Relaxed structures: β-Al0.75In0.25GaO3/β-Al1.5In0.25Ga0.25O3 on β-AlGaO3(−201)

Each layer is strained to the substrate's lattice, and an alloy is one ordered cell. In a superlattice, the layers' middles were held while the interfaces relaxed.

A superlattice of the two layers (Al27Ga15In6O72), relaxed in r2SCAN:
120
Lattice="14.4621 0 0 0 2.974 0 5.9242 0 28.1793" pbc="T T T"
In 4.987 0 0.016
Al 2.145 1.487 0.024
O 10.514 1.487 0.914
O 12.754 0 0.996
O 3.063 0 1.063
O 8.204 0 1.207
O 0.782 1.487 1.279
O 5.653 1.487 1.278
Ga 14.383 0 1.876
Ga 7.36 1.487 1.86
Ga 10.844 1.487 2.751
Ga 3.351 0 2.914
O 9.965 0 3.359
O 2.488 1.487 3.544
O 14.645 0 3.74
O 7.256 1.487 3.702
O 12.396 1.487 3.715
O 4.94 0 3.829
Al 13.005 0 4.715
Al 1.106 1.487 4.721
In 8.393 0 4.758
Al 5.575 1.487 4.775
O 13.921 1.487 5.682
O 1.702 0 5.768
O 6.481 0 5.813
O 11.602 0 5.943
O 4.197 1.487 6.013
O 9.05 1.487 6.032
Ga 3.341 0 6.622
Ga 10.759 1.487 6.605
Ga 14.258 1.487 7.515
Ga 6.768 0 7.665
O 13.374 0 8.113
O 5.901 1.487 8.29
O 10.669 1.487 8.449
O 3.598 0 8.488
O 15.809 1.487 8.474
O 8.354 0 8.583
In 11.803 0 9.503
Al 16.42 0 9.468
Al 4.521 1.487 9.475
Al 8.989 1.487 9.527
O 2.873 1.487 10.437
O 5.116 0 10.526
O 9.892 0 10.555
O 15.012 0 10.695
O 7.606 1.487 10.763
O 12.45 1.487 10.782
Ga 14.161 1.487 11.343
Ga 6.757 0 11.385
Ga 3.228 1.487 12.272
Ga 10.178 0 12.404
O 16.8 0 12.868
O 9.31 1.487 13.014
O 4.783 1.487 13.236
O 14.048 1.487 13.187
O 7.027 0 13.253
O 11.747 0 13.352
Al 5.411 0 14.226
In 15.181 0 14.222
Al 7.968 1.487 14.242
Al 12.373 1.487 14.298
O 8.611 0 15.245
O 6.328 1.487 15.232
O 13.286 0 15.343
O 3.984 0 15.422
O 10.961 1.487 15.517
O 15.858 1.487 15.472
Al 10.188 0 16.049
Ga 17.565 1.487 16.012
Al 6.582 1.487 17.014
Al 13.534 0 17.132
O 5.784 0 17.539
O 12.744 1.487 17.665
O 10.401 0 17.853
O 8.107 1.487 17.894
O 17.425 1.487 17.854
O 15.071 0 18
In 4.108 0 18.873
Al 8.784 0 18.852
Al 11.35 1.487 18.868
Al 15.739 1.487 18.938
O 11.995 0 19.869
O 9.716 1.487 19.858
O 16.662 0 19.985
O 7.381 0 20.082
O 4.796 1.487 20.111
O 14.339 1.487 20.172
Al 13.564 0 20.696
Ga 6.499 1.487 20.662
Al 9.965 1.487 21.645
Al 16.911 0 21.774
O 9.17 0 22.178
O 16.125 1.487 22.31
O 13.781 0 22.498
O 6.344 1.487 22.5
O 11.491 1.487 22.529
O 18.451 0 22.639
In 7.495 0 23.521
Al 12.166 0 23.493
Al 14.731 1.487 23.508
Al 19.12 1.487 23.579
O 15.378 0 24.504
O 13.098 1.487 24.498
O 5.584 0 24.637
O 10.766 0 24.721
O 8.189 1.487 24.755
O 17.724 1.487 24.813
Al 16.944 0 25.328
Ga 9.892 1.487 25.316
Al 13.33 1.487 26.282
Al 5.837 0 26.427
O 12.542 0 26.817
O 19.511 1.487 26.977
O 17.151 0 27.127
O 9.762 1.487 27.154
O 14.852 1.487 27.158
O 7.392 0 27.266
Al 15.509 0 28.127
Al 18.082 1.487 28.132
